Relaxed structures from a DFT study of V on Ti's site at the prismatic ⟨a⟩ edge dislocation in Ti (P63/mmc)

They can include metastable forms and reference structures, such as a clean host or a free molecule. Learned potentials proposed many of the starting structures, and made any amorphous part.

The defect in the dipole's cell (Ti647V), relaxed in PBEsol with the first 426 atoms held:
648
Lattice="39.0903 0 0 1.3669 30.2865 0 0 0 9.1859" pbc="T T T"
Ti 35.373 1.464 0.001
Ti 38.375 1.549 0.001
Ti 2.349 1.72 0.001
Ti 5.351 1.794 0.001
Ti 8.366 1.8 0.001
Ti 11.387 1.804 0.001
Ti 14.396 1.802 0.001
Ti 36.849 3.979 0.001
Ti 0.764 4.079 0.001
Ti 3.854 4.269 0.001
Ti 6.862 4.295 0.001
Ti 9.87 4.295 0.001
Ti 12.877 4.305 0.001
Ti 38.282 6.525 0.001
Ti 2.228 6.642 0.002
Ti 5.391 6.898 0.001
Ti 8.375 6.884 0.002
Ti 11.351 6.891 0.001
Ti 36.578 9 0.001
Ti 39.423 9.109 0.001
Ti 3.113 9.296 0.001
Ti 5.839 9.607 0.001
Ti 8.523 9.632 0
Ti 11.192 9.638 0.001
Ti 37.869 11.627 0.001
Ti 1.561 11.802 0.001
Ti 4.327 12.024 0.001
Ti 7.117 12.158 0
Ti 9.85 12.176 0
Ti 12.583 12.172 0
Ti 36.386 14.142 0.001
Ti 39.161 14.312 0.001
Ti 2.85 14.49 0
Ti 5.649 14.619 0
Ti 14.035 14.642 0
Ti 8.451 14.713 0
Ti 11.234 14.721 0
Ti 34.924 16.655 0.001
Ti 37.693 16.821 0.001
Ti 1.383 16.986 0.001
Ti 4.19 17.102 0
Ti 15.478 17.134 0
Ti 7.008 17.199 0
Ti 12.66 17.216 0
Ti 9.834 17.254 0
Ti 30.769 19.231 0.002
Ti 33.468 19.152 0.001
Ti 36.209 19.306 0.001
Ti 19.756 19.527 0.001
Ti 38.987 19.47 0.001
Ti 2.712 19.585 0
Ti 16.933 19.626 0.001
Ti 5.546 19.679 0
Ti 8.393 19.742 0
Ti 14.098 19.705 0
Ti 11.25 19.751 0
Ti 34.741 21.741 0.002
Ti 24.06 21.888 0.001
Ti 32.104 21.859 0
Ti 37.467 21.936 0.001
Ti 1.205 22.046 0.001
Ti 21.252 21.999 0.001
Ti 4.048 22.139 0
Ti 18.423 22.095 0.001
Ti 6.919 22.209 0
Ti 9.806 22.24 0
Ti 12.693 22.23 0
Ti 15.567 22.177 0
Ti 26.202 24.34 0.001
Ti 35.342 24.343 0.001
Ti 29.25 24.415 0.001
Ti 32.283 24.418 0.001
Ti 23.085 24.453 0.001
Ti 38.474 24.483 0.001
Ti 2.381 24.583 0.001
Ti 17.145 24.63 0.001
Ti 20.098 24.551 0.001
Ti 5.343 24.656 0.001
Ti 8.299 24.703 0.001
Ti 11.252 24.716 0.001
Ti 14.201 24.69 0
Ti 24.738 26.79 0.001
Ti 27.73 26.785 0.001
Ti 30.761 26.802 0.001
Ti 33.795 26.784 0.001
Ti 36.793 26.791 0.001
Ti 21.702 26.948 0.001
Ti 39.858 26.967 0.001
Ti 3.774 27.076 0.001
Ti 6.763 27.138 0.001
Ti 15.732 27.129 0.001
Ti 18.709 27.059 0.001
Ti 9.754 27.17 0.001
Ti 12.748 27.167 0.001
Ti 32.27 29.225 0.001
Ti 35.273 29.254 0.001
Ti 38.268 29.313 0.001
Ti 2.236 29.48 0.001
Ti 20.234 29.476 0.001
Ti 5.241 29.573 0.001
Ti 8.236 29.614 0.001
Ti 11.249 29.623 0.001
Ti 14.257 29.614 0.001
Ti 17.243 29.571 0.001
Ti 33.896 0.686 2.298
Ti 36.899 0.769 2.298
Ti 0.867 0.935 2.298
Ti 3.864 1.004 2.298
Ti 6.856 1.041 2.298
Ti 9.875 1.048 2.298
Ti 12.889 1.037 2.298
Ti 15.872 0.995 2.297
Ti 35.368 3.178 2.298
Ti 38.373 3.281 2.298
Ti 2.346 3.454 2.298
Ti 5.339 3.489 2.298
Ti 8.357 3.471 2.298
Ti 11.383 3.473 2.298
Ti 14.395 3.491 2.297
Ti 36.776 5.669 2.298
Ti 0.678 5.772 2.298
Ti 3.771 5.925 2.298
Ti 6.843 5.861 2.298
Ti 9.865 5.852 2.298
Ti 12.887 5.869 2.298
Ti 38.002 8.199 2.298
Ti 1.756 8.311 2.298
Ti 7.156 8.42 2.299
Ti 9.861 8.409 2.297
Ti 12.566 8.43 2.298
Ti 4.507 8.522 2.297
Ti 36.501 10.655 2.298
Ti 39.325 10.765 2.298
Ti 3.027 10.933 2.298
Ti 8.491 11.031 2.296
Ti 11.216 11.036 2.297
Ti 5.783 11.106 2.297
Ti 37.844 13.247 2.298
Ti 1.539 13.408 2.297
Ti 4.312 13.583 2.297
Ti 7.101 13.678 2.296
Ti 9.845 13.676 2.296
Ti 12.59 13.691 2.296
Ti 36.382 15.738 2.298
Ti 39.16 15.911 2.297
Ti 2.842 16.089 2.297
Ti 5.642 16.208 2.297
Ti 14.029 16.231 2.296
Ti 8.444 16.283 2.297
Ti 11.225 16.29 2.296
Ti 32.136 18.089 2.298
Ti 34.911 18.2 2.297
Ti 37.671 18.414 2.297
Ti 1.352 18.601 2.297
Ti 4.16 18.729 2.297
Ti 18.306 18.656 2.297
Ti 6.988 18.82 2.297
Ti 12.653 18.835 2.297
Ti 15.484 18.76 2.297
Ti 9.82 18.866 2.297
Ti 28.109 20.615 2.298
Ti 30.764 20.632 2.299
Ti 33.42 20.626 2.297
Ti 25.404 20.86 2.297
Ti 36.125 20.921 2.298
Ti 22.653 21.05 2.297
Ti 38.881 21.12 2.297
Ti 2.621 21.239 2.297
Ti 19.839 21.173 2.297
Ti 5.482 21.335 2.297
Ti 16.987 21.277 2.297
Ti 8.358 21.395 2.297
Ti 11.242 21.402 2.297
Ti 14.12 21.357 2.297
Ti 27.789 23.342 2.298
Ti 30.766 23.388 2.298
Ti 33.743 23.352 2.298
Ti 24.649 23.554 2.298
Ti 36.908 23.605 2.297
Ti 21.61 23.662 2.297
Ti 39.953 23.716 2.297
Ti 3.851 23.811 2.297
Ti 15.668 23.847 2.297
Ti 18.626 23.76 2.297
Ti 6.816 23.886 2.297
Ti 9.772 23.919 2.297
Ti 12.721 23.905 2.297
Ti 26.248 25.973 2.297
Ti 29.251 25.974 2.297
Ti 32.269 25.979 2.297
Ti 35.276 25.988 2.297
Ti 23.175 26.125 2.297
Ti 20.179 26.227 2.297
Ti 38.375 26.168 2.297
Ti 2.291 26.268 2.297
Ti 5.279 26.346 2.297
Ti 17.201 26.312 2.297
Ti 8.265 26.399 2.297
Ti 11.247 26.414 2.297
Ti 14.226 26.38 2.297
Ti 30.754 28.475 2.297
Ti 33.778 28.474 2.297
Ti 36.784 28.528 2.297
Ti 21.695 28.668 2.297
Ti 39.85 28.698 2.297
Ti 3.764 28.789 2.297
Ti 6.75 28.849 2.297
Ti 15.731 28.833 2.297
Ti 18.706 28.764 2.297
Ti 9.744 28.885 2.297
Ti 12.745 28.879 2.297
Ti 35.373 1.464 4.594
Ti 38.375 1.549 4.594
Ti 2.349 1.72 4.594
Ti 5.351 1.794 4.594
Ti 8.366 1.8 4.594
Ti 11.387 1.803 4.594
Ti 14.396 1.802 4.594
Ti 36.849 3.979 4.594
Ti 0.764 4.079 4.594
Ti 3.854 4.269 4.594
Ti 6.862 4.295 4.594
Ti 9.87 4.295 4.594
Ti 12.877 4.305 4.594
Ti 38.282 6.525 4.594
Ti 2.228 6.642 4.595
Ti 5.39 6.898 4.594
Ti 8.375 6.884 4.595
Ti 11.351 6.89 4.594
Ti 36.578 9 4.594
Ti 39.423 9.109 4.594
Ti 3.113 9.296 4.594
Ti 5.839 9.607 4.594
Ti 8.523 9.632 4.593
Ti 11.192 9.638 4.594
Ti 37.869 11.626 4.594
Ti 1.561 11.802 4.594
Ti 4.327 12.024 4.593
Ti 7.117 12.158 4.593
Ti 9.85 12.176 4.593
Ti 12.583 12.172 4.593
Ti 36.386 14.142 4.594
Ti 39.161 14.313 4.594
Ti 2.85 14.49 4.593
Ti 5.649 14.619 4.593
Ti 14.035 14.642 4.593
Ti 8.451 14.714 4.593
Ti 11.234 14.721 4.593
Ti 34.924 16.655 4.594
Ti 37.693 16.821 4.594
Ti 1.383 16.986 4.594
Ti 4.19 17.102 4.593
Ti 15.478 17.134 4.593
Ti 7.008 17.199 4.593
Ti 12.66 17.216 4.593
Ti 9.834 17.254 4.593
Ti 30.769 19.231 4.595
Ti 33.469 19.152 4.594
Ti 36.209 19.306 4.594
Ti 19.756 19.527 4.594
Ti 38.987 19.47 4.594
Ti 2.712 19.585 4.593
Ti 16.933 19.626 4.593
Ti 5.546 19.679 4.593
Ti 8.393 19.742 4.593
Ti 14.098 19.705 4.593
Ti 11.25 19.751 4.593
Ti 26.777 21.735 4.591
Ti 34.741 21.741 4.595
Ti 24.06 21.888 4.594
Ti 29.419 21.854 4.593
Ti 32.104 21.858 4.592
Ti 37.467 21.935 4.594
Ti 1.205 22.046 4.594
Ti 21.252 21.999 4.594
Ti 4.048 22.139 4.593
Ti 18.423 22.095 4.593
Ti 6.919 22.209 4.593
Ti 9.806 22.24 4.593
Ti 12.693 22.23 4.593
Ti 15.567 22.177 4.593
Ti 26.202 24.34 4.594
Ti 35.342 24.343 4.594
Ti 29.249 24.415 4.594
Ti 32.283 24.418 4.594
Ti 23.085 24.453 4.594
Ti 38.474 24.483 4.594
Ti 2.381 24.582 4.593
Ti 17.145 24.63 4.593
Ti 20.098 24.551 4.594
Ti 5.343 24.656 4.594
Ti 8.299 24.703 4.593
Ti 11.252 24.716 4.593
Ti 14.201 24.69 4.593
Ti 24.738 26.79 4.594
Ti 27.73 26.785 4.594
Ti 30.761 26.802 4.594
Ti 33.795 26.784 4.594
Ti 36.793 26.791 4.594
Ti 21.702 26.948 4.594
Ti 39.858 26.967 4.594
Ti 3.774 27.076 4.594
Ti 6.763 27.138 4.594
Ti 15.732 27.129 4.594
Ti 18.709 27.059 4.594
Ti 9.754 27.17 4.594
Ti 12.748 27.167 4.594
Ti 32.27 29.225 4.594
Ti 35.273 29.254 4.594
Ti 38.268 29.313 4.594
Ti 2.236 29.48 4.594
Ti 20.234 29.476 4.594
Ti 5.241 29.573 4.594
Ti 8.236 29.614 4.594
Ti 11.249 29.623 4.594
Ti 14.257 29.615 4.594
Ti 17.243 29.571 4.594
Ti 33.896 0.685 6.891
Ti 36.899 0.769 6.89
Ti 0.867 0.935 6.891
Ti 3.864 1.004 6.89
Ti 6.856 1.041 6.891
Ti 9.875 1.048 6.891
Ti 12.889 1.037 6.89
Ti 15.872 0.995 6.89
Ti 35.368 3.178 6.891
Ti 38.373 3.281 6.891
Ti 2.346 3.454 6.891
Ti 5.339 3.489 6.891
Ti 8.357 3.471 6.891
Ti 11.383 3.473 6.891
Ti 14.395 3.491 6.89
Ti 36.776 5.669 6.891
Ti 0.678 5.773 6.891
Ti 3.771 5.925 6.891
Ti 6.843 5.861 6.89
Ti 9.865 5.852 6.891
Ti 12.887 5.869 6.891
Ti 38.002 8.199 6.891
Ti 1.756 8.311 6.891
Ti 7.156 8.42 6.893
Ti 9.861 8.409 6.89
Ti 12.566 8.43 6.89
Ti 4.507 8.522 6.89
Ti 36.501 10.655 6.891
Ti 39.325 10.765 6.891
Ti 3.027 10.933 6.891
Ti 8.491 11.031 6.889
Ti 11.216 11.037 6.89
Ti 5.783 11.106 6.89
Ti 37.844 13.247 6.891
Ti 1.539 13.408 6.89
Ti 4.312 13.583 6.89
Ti 7.101 13.678 6.889
Ti 9.845 13.676 6.89
Ti 12.59 13.691 6.889
Ti 36.382 15.738 6.891
Ti 39.16 15.911 6.89
Ti 2.842 16.089 6.89
Ti 5.642 16.209 6.89
Ti 14.029 16.231 6.89
Ti 8.444 16.283 6.89
Ti 11.226 16.29 6.89
Ti 32.136 18.089 6.891
Ti 34.912 18.2 6.89
Ti 37.67 18.414 6.89
Ti 1.352 18.601 6.89
Ti 4.16 18.729 6.89
Ti 18.306 18.656 6.89
Ti 6.988 18.82 6.89
Ti 12.653 18.835 6.89
Ti 15.484 18.76 6.89
Ti 9.82 18.866 6.89
Ti 28.108 20.614 6.891
Ti 30.764 20.632 6.891
Ti 33.42 20.626 6.89
Ti 25.404 20.861 6.89
Ti 36.125 20.92 6.891
Ti 22.653 21.05 6.89
Ti 38.881 21.12 6.891
Ti 2.621 21.239 6.89
Ti 19.839 21.173 6.89
Ti 5.482 21.335 6.89
Ti 16.987 21.277 6.89
Ti 8.358 21.395 6.89
Ti 11.242 21.402 6.89
Ti 14.12 21.357 6.89
Ti 27.79 23.342 6.891
Ti 30.766 23.387 6.891
Ti 33.743 23.352 6.891
Ti 24.649 23.554 6.891
Ti 36.907 23.605 6.89
Ti 21.61 23.662 6.89
Ti 39.953 23.716 6.89
Ti 3.851 23.811 6.89
Ti 15.668 23.847 6.89
Ti 18.626 23.76 6.89
Ti 6.816 23.886 6.89
Ti 9.772 23.919 6.89
Ti 12.721 23.905 6.89
Ti 26.248 25.973 6.89
Ti 29.251 25.974 6.89
Ti 32.269 25.979 6.89
Ti 35.276 25.987 6.89
Ti 23.175 26.124 6.89
Ti 20.179 26.227 6.89
Ti 38.375 26.168 6.89
Ti 2.291 26.268 6.89
Ti 5.279 26.346 6.89
Ti 17.201 26.312 6.89
Ti 8.265 26.399 6.89
Ti 11.247 26.414 6.89
Ti 14.226 26.38 6.89
Ti 30.754 28.475 6.89
Ti 33.778 28.474 6.89
Ti 36.784 28.528 6.89
Ti 21.695 28.668 6.89
Ti 39.85 28.698 6.89
Ti 3.764 28.789 6.89
Ti 6.75 28.849 6.89
Ti 15.731 28.832 6.89
Ti 18.706 28.764 6.89
Ti 9.744 28.885 6.89
Ti 12.745 28.879 6.89
Ti 26.777 21.735 9.185
Ti 29.419 21.854 9.185
Ti 26.389 1.422 0.001
Ti 29.381 1.393 0.001
Ti 32.384 1.412 0.001
Ti 23.413 1.481 0.001
Ti 20.428 1.575 0.001
Ti 17.388 1.731 0.001
Ti 24.915 3.939 0.001
Ti 27.878 3.887 0.001
Ti 30.867 3.871 0.001
Ti 33.859 3.91 0.001
Ti 21.944 4.019 0.001
Ti 18.949 4.116 0.001
Ti 15.881 4.289 0.001
Ti 26.388 6.437 0
Ti 29.366 6.371 0.001
Ti 32.33 6.377 0.001
Ti 35.3 6.436 0.001
Ti 23.495 6.49 0
Ti 20.52 6.575 0.001
Ti 17.487 6.687 0.001
Ti 14.335 6.918 0.001
Ti 27.9 8.905 0.001
Ti 30.812 8.879 0.001
Ti 33.704 8.913 0.001
V 25.079 8.978 0.001
Ti 22.268 9.077 0
Ti 19.399 9.173 0.001
Ti 16.614 9.345 0.001
Ti 13.879 9.626 0.001
Ti 26.546 11.45 0.001
Ti 29.378 11.412 0.001
Ti 32.22 11.428 0.001
Ti 35.053 11.507 0.001
Ti 23.741 11.556 0.002
Ti 20.936 11.697 0.001
Ti 18.149 11.863 0.001
Ti 15.375 12.056 0
Ti 27.988 14 0.002
Ti 30.786 13.967 0.001
Ti 33.585 14.031 0.001
Ti 25.191 14.095 0.001
Ti 22.406 14.224 0.001
Ti 19.624 14.382 0.001
Ti 16.837 14.53 0
Ti 26.633 16.625 0.001
Ti 29.409 16.562 0.002
Ti 32.142 16.572 0.002
Ti 23.858 16.756 0.001
Ti 21.083 16.9 0.001
Ti 18.289 17.033 0.001
Ti 28.067 19.148 0.002
Ti 25.329 19.26 0.001
Ti 22.558 19.405 0.001
Ti 29.245 29.228 0.001
Ti 23.264 29.321 0.001
Ti 26.248 29.258 0.001
Ti 24.877 0.682 2.299
Ti 27.874 0.654 2.297
Ti 30.89 0.659 2.298
Ti 21.885 0.764 2.297
Ti 18.856 0.922 2.297
Ti 26.384 3.125 2.299
Ti 29.372 3.111 2.297
Ti 32.373 3.127 2.297
Ti 23.402 3.183 2.296
Ti 20.416 3.295 2.298
Ti 17.379 3.455 2.297
Ti 24.948 5.604 2.306
Ti 27.889 5.584 2.29
Ti 30.847 5.571 2.296
Ti 33.81 5.605 2.297
Ti 22.006 5.698 2.297
Ti 19.027 5.798 2.295
Ti 15.953 5.939 2.297
Ti 29.365 8.044 2.293
Ti 26.467 8.088 2.281
Ti 32.26 8.056 2.297
Ti 35.145 8.111 2.298
Ti 20.808 8.239 2.289
Ti 23.664 8.153 2.273
Ti 17.971 8.351 2.297
Ti 15.22 8.544 2.297
Ti 30.805 10.534 2.298
Ti 25.106 10.578 2.273
Ti 27.955 10.553 2.302
Ti 33.66 10.571 2.298
Ti 22.277 10.712 2.304
Ti 19.471 10.822 2.297
Ti 16.684 10.976 2.296
Ti 13.926 11.124 2.296
Ti 29.373 13.037 2.297
Ti 26.543 13.092 2.295
Ti 32.21 13.05 2.298
Ti 35.033 13.135 2.298
Ti 23.744 13.192 2.295
Ti 20.941 13.322 2.295
Ti 18.159 13.467 2.298
Ti 15.382 13.615 2.296
Ti 30.781 15.541 2.298
Ti 27.977 15.588 2.298
Ti 33.584 15.616 2.298
Ti 25.184 15.693 2.295
Ti 22.4 15.831 2.297
Ti 19.62 15.991 2.297
Ti 16.835 16.132 2.297
Ti 29.407 18.08 2.298
Ti 26.639 18.165 2.298
Ti 23.875 18.345 2.297
Ti 21.103 18.515 2.297
Ti 24.735 28.514 2.297
Ti 27.734 28.468 2.297
Ti 26.393 1.419 4.594
Ti 29.383 1.392 4.594
Ti 32.385 1.411 4.594
Ti 23.41 1.481 4.594
Ti 20.426 1.574 4.594
Ti 17.388 1.731 4.594
Ti 24.911 3.927 4.593
Ti 27.887 3.887 4.594
Ti 30.874 3.869 4.594
Ti 33.861 3.909 4.594
Ti 21.942 4.018 4.594
Ti 18.946 4.117 4.594
Ti 15.879 4.289 4.593
Ti 26.433 6.407 4.594
Ti 29.38 6.362 4.594
Ti 32.335 6.374 4.594
Ti 35.301 6.436 4.594
Ti 23.475 6.487 4.593
Ti 20.503 6.574 4.593
Ti 17.483 6.685 4.594
Ti 14.335 6.918 4.594
Ti 27.938 8.889 4.594
Ti 30.818 8.874 4.594
Ti 33.706 8.913 4.594
Ti 25.069 8.962 4.593
Ti 22.222 9.05 4.594
Ti 19.393 9.171 4.594
Ti 16.611 9.345 4.594
Ti 13.878 9.626 4.594
Ti 29.386 11.421 4.594
Ti 32.224 11.428 4.594
Ti 26.546 11.477 4.594
Ti 35.054 11.507 4.594
Ti 23.741 11.579 4.593
Ti 20.925 11.707 4.594
Ti 18.144 11.861 4.594
Ti 15.374 12.056 4.593
Ti 27.989 14.005 4.594
Ti 30.786 13.97 4.594
Ti 33.585 14.031 4.594
Ti 25.19 14.109 4.594
Ti 22.404 14.225 4.594
Ti 19.624 14.385 4.593
Ti 16.836 14.531 4.593
Ti 26.633 16.629 4.595
Ti 29.409 16.565 4.595
Ti 32.143 16.572 4.595
Ti 23.859 16.759 4.594
Ti 21.083 16.901 4.594
Ti 18.289 17.033 4.593
Ti 28.067 19.149 4.595
Ti 25.329 19.261 4.594
Ti 22.558 19.406 4.594
Ti 29.245 29.227 4.594
Ti 23.264 29.321 4.594
Ti 26.247 29.257 4.594
Ti 24.876 0.682 6.889
Ti 27.874 0.654 6.891
Ti 30.89 0.659 6.891
Ti 21.885 0.764 6.89
Ti 18.856 0.922 6.89
Ti 26.384 3.125 6.889
Ti 29.372 3.111 6.891
Ti 32.373 3.127 6.892
Ti 23.402 3.183 6.892
Ti 20.416 3.295 6.89
Ti 17.379 3.455 6.89
Ti 24.948 5.604 6.883
Ti 27.89 5.584 6.897
Ti 30.846 5.571 6.893
Ti 33.81 5.605 6.891
Ti 22.006 5.698 6.891
Ti 19.027 5.798 6.892
Ti 15.953 5.939 6.891
Ti 29.365 8.044 6.894
Ti 26.468 8.089 6.907
Ti 32.26 8.056 6.891
Ti 35.145 8.111 6.891
Ti 20.808 8.239 6.898
Ti 23.665 8.153 6.915
Ti 17.971 8.351 6.89
Ti 15.22 8.544 6.891
Ti 30.805 10.534 6.889
Ti 25.105 10.579 6.913
Ti 27.955 10.552 6.885
Ti 33.66 10.571 6.891
Ti 22.278 10.713 6.883
Ti 19.471 10.822 6.89
Ti 16.684 10.976 6.89
Ti 13.926 11.124 6.89
Ti 29.373 13.037 6.891
Ti 26.544 13.093 6.893
Ti 32.21 13.05 6.89
Ti 35.033 13.135 6.891
Ti 23.744 13.191 6.892
Ti 20.941 13.322 6.891
Ti 18.16 13.467 6.889
Ti 15.382 13.615 6.889
Ti 30.781 15.541 6.891
Ti 27.977 15.587 6.891
Ti 33.584 15.616 6.891
Ti 25.184 15.693 6.893
Ti 22.4 15.831 6.89
Ti 19.62 15.991 6.89
Ti 16.835 16.132 6.89
Ti 29.407 18.08 6.891
Ti 26.639 18.165 6.891
Ti 23.875 18.345 6.89
Ti 21.103 18.515 6.89
Ti 24.735 28.514 6.89
Ti 27.734 28.468 6.89

The defect in the perfect supercell (Ti255V), relaxed in PBEsol with the first 38 atoms held:
256
Lattice="23.2114 0 0 11.6057 20.1017 0 0 0 9.1859" pbc="T T T"
Ti 11.606 1.675 0
Ti 11.606 6.701 0
Ti 10.155 9.213 0
Ti 13.056 9.213 0
Ti 17.409 11.726 0
Ti 29.014 11.726 0
Ti 21.761 14.239 0
Ti 24.662 14.239 0
Ti 23.212 16.751 0
Ti 11.606 3.35 2.297
Ti 11.606 8.376 2.297
Ti 7.254 10.888 2.297
Ti 15.958 10.888 2.297
Ti 20.31 13.401 2.297
Ti 23.212 13.401 2.297
Ti 26.113 13.401 2.297
Ti 21.761 15.914 2.297
Ti 24.662 15.914 2.297
Ti 23.212 18.427 2.297
Ti 11.606 1.675 4.593
Ti 11.606 6.701 4.593
Ti 10.155 9.213 4.593
Ti 13.056 9.213 4.593
Ti 17.409 11.726 4.593
Ti 29.014 11.726 4.593
Ti 21.761 14.239 4.593
Ti 24.662 14.239 4.593
Ti 23.212 16.751 4.593
Ti 11.606 3.35 6.889
Ti 11.606 8.376 6.889
Ti 7.254 10.888 6.889
Ti 15.958 10.888 6.889
Ti 20.31 13.401 6.889
Ti 23.212 13.401 6.889
Ti 26.113 13.401 6.889
Ti 21.761 15.914 6.889
Ti 24.662 15.914 6.889
Ti 23.212 18.427 6.889
Ti 2.862 1.687 0
Ti 5.789 1.678 0
Ti 8.699 1.675 0
Ti 14.514 1.676 0
Ti 17.424 1.678 0
Ti 20.35 1.684 -0.001
V 23.209 1.677 0
Ti 21.774 4.149 0
Ti 4.345 4.184 0
Ti 7.252 4.188 0
Ti 10.156 4.187 0
Ti 13.058 4.187 0
Ti 15.962 4.188 0
Ti 18.869 4.184 0
Ti 5.802 6.699 0
Ti 8.704 6.7 0
Ti 14.509 6.7 0
Ti 17.412 6.699 0
Ti 20.317 6.688 0
Ti 23.212 6.687 0
Ti 26.11 6.688 0
Ti 7.253 9.214 0
Ti 15.96 9.214 0
Ti 18.863 9.209 0
Ti 21.762 9.209 0
Ti 24.662 9.208 0
Ti 27.561 9.209 0
Ti 8.705 11.728 0
Ti 11.607 11.727 0
Ti 14.509 11.727 0
Ti 20.311 11.726 0
Ti 23.212 11.725 0
Ti 26.113 11.726 0
Ti 10.158 14.242 0
Ti 13.057 14.242 0
Ti 15.956 14.244 0
Ti 18.859 14.24 0
Ti 27.566 14.24 0
Ti 30.469 14.244 0
Ti 11.607 16.762 0
Ti 14.5 16.763 0
Ti 17.405 16.755 0
Ti 20.31 16.753 0
Ti 26.116 16.753 0
Ti 29.02 16.755 0
Ti 31.926 16.763 0
Ti 13.029 19.294 0
Ti 15.945 19.273 0
Ti 18.855 19.267 0
Ti 21.761 19.265 0
Ti 24.665 19.265 0
Ti 27.57 19.267 0
Ti 30.479 19.272 0
Ti 33.396 19.294 0
Ti 4.338 0.838 2.292
Ti 7.246 0.838 2.296
Ti 10.152 0.837 2.296
Ti 13.058 0.838 2.296
Ti 15.964 0.838 2.297
Ti 18.871 0.838 2.292
Ti 1.421 0.854 2.276
Ti 21.789 0.854 2.276
Ti 23.213 3.316 2.276
Ti 2.912 3.357 2.301
Ti 5.804 3.351 2.296
Ti 8.704 3.35 2.296
Ti 14.506 3.35 2.296
Ti 17.406 3.351 2.296
Ti 20.3 3.355 2.302
Ti 21.765 5.85 2.293
Ti 4.354 5.863 2.296
Ti 7.253 5.862 2.297
Ti 10.154 5.862 2.297
Ti 13.055 5.863 2.296
Ti 15.957 5.863 2.297
Ti 18.857 5.863 2.297
Ti 24.656 5.851 2.29
Ti 5.803 8.376 2.296
Ti 8.704 8.374 2.297
Ti 14.506 8.375 2.297
Ti 17.407 8.375 2.296
Ti 20.312 8.369 2.296
Ti 23.21 8.369 2.294
Ti 26.109 8.369 2.296
Ti 10.154 10.887 2.296
Ti 13.056 10.887 2.296
Ti 18.859 10.886 2.296
Ti 21.76 10.885 2.296
Ti 24.661 10.885 2.296
Ti 27.562 10.886 2.296
Ti 8.704 13.4 2.296
Ti 11.605 13.399 2.297
Ti 14.506 13.399 2.296
Ti 17.407 13.402 2.296
Ti 29.015 13.402 2.296
Ti 10.154 15.911 2.296
Ti 13.056 15.911 2.296
Ti 15.953 15.918 2.297
Ti 18.856 15.915 2.296
Ti 27.566 15.915 2.296
Ti 30.469 15.919 2.296
Ti 11.605 18.413 2.302
Ti 14.498 18.436 2.292
Ti 17.401 18.429 2.294
Ti 20.307 18.427 2.296
Ti 26.115 18.428 2.296
Ti 29.019 18.429 2.294
Ti 31.923 18.436 2.291
Ti 2.895 1.67 4.593
Ti 5.793 1.675 4.593
Ti 8.7 1.675 4.593
Ti 14.513 1.676 4.593
Ti 17.42 1.675 4.593
Ti 20.318 1.67 4.593
Ti 23.214 1.675 4.592
Ti 4.357 4.19 4.593
Ti 7.255 4.187 4.593
Ti 10.156 4.187 4.593
Ti 13.058 4.188 4.593
Ti 15.96 4.187 4.593
Ti 18.859 4.189 4.593
Ti 21.77 4.184 4.593
Ti 24.655 4.187 4.593
Ti 5.803 6.702 4.593
Ti 8.705 6.7 4.593
Ti 14.508 6.701 4.593
Ti 17.411 6.702 4.593
Ti 20.317 6.693 4.593
Ti 23.213 6.702 4.592
Ti 26.108 6.692 4.593
Ti 7.254 9.214 4.593
Ti 15.959 9.214 4.593
Ti 18.863 9.21 4.593
Ti 21.762 9.213 4.593
Ti 24.662 9.213 4.593
Ti 27.562 9.21 4.593
Ti 8.705 11.727 4.593
Ti 11.607 11.726 4.593
Ti 14.509 11.726 4.593
Ti 20.311 11.726 4.593
Ti 23.212 11.726 4.593
Ti 26.113 11.726 4.593
Ti 10.155 14.24 4.593
Ti 13.059 14.239 4.593
Ti 15.957 14.243 4.593
Ti 18.86 14.24 4.593
Ti 27.565 14.24 4.593
Ti 30.468 14.243 4.593
Ti 11.608 16.748 4.593
Ti 14.504 16.761 4.593
Ti 17.41 16.753 4.593
Ti 20.311 16.752 4.593
Ti 26.114 16.752 4.593
Ti 29.016 16.754 4.593
Ti 31.922 16.761 4.593
Ti 13.059 19.274 4.593
Ti 15.96 19.264 4.593
Ti 18.859 19.264 4.593
Ti 21.761 19.264 4.593
Ti 24.665 19.264 4.593
Ti 27.567 19.264 4.593
Ti 30.466 19.264 4.593
Ti 33.366 19.273 4.593
Ti 4.338 0.839 6.893
Ti 7.245 0.838 6.889
Ti 10.152 0.837 6.89
Ti 13.058 0.838 6.89
Ti 15.964 0.838 6.89
Ti 18.871 0.838 6.893
Ti 1.421 0.854 6.909
Ti 21.789 0.853 6.909
Ti 23.212 3.315 6.909
Ti 2.911 3.356 6.881
Ti 5.804 3.351 6.89
Ti 8.704 3.35 6.89
Ti 14.506 3.35 6.89
Ti 17.407 3.351 6.89
Ti 20.299 3.355 6.884
Ti 4.353 5.863 6.889
Ti 7.253 5.862 6.889
Ti 10.154 5.863 6.89
Ti 13.055 5.863 6.889
Ti 15.956 5.863 6.889
Ti 18.857 5.863 6.89
Ti 21.765 5.85 6.893
Ti 24.656 5.851 6.893
Ti 5.803 8.376 6.89
Ti 8.704 8.374 6.89
Ti 14.506 8.376 6.889
Ti 17.407 8.375 6.89
Ti 20.311 8.369 6.89
Ti 23.21 8.368 6.891
Ti 26.109 8.369 6.889
Ti 10.154 10.887 6.889
Ti 13.056 10.887 6.889
Ti 18.859 10.886 6.889
Ti 21.76 10.885 6.89
Ti 24.661 10.885 6.89
Ti 27.562 10.886 6.889
Ti 8.704 13.4 6.89
Ti 11.605 13.399 6.889
Ti 14.506 13.399 6.89
Ti 17.407 13.402 6.89
Ti 29.015 13.402 6.89
Ti 10.155 15.911 6.89
Ti 13.055 15.911 6.89
Ti 15.953 15.918 6.89
Ti 18.856 15.915 6.89
Ti 27.566 15.915 6.89
Ti 30.469 15.918 6.889
Ti 11.604 18.413 6.883
Ti 14.498 18.436 6.894
Ti 17.402 18.429 6.892
Ti 20.307 18.427 6.89
Ti 26.115 18.427 6.89
Ti 29.02 18.429 6.891
Ti 31.923 18.436 6.893
Ti 24.653 4.149 9.185
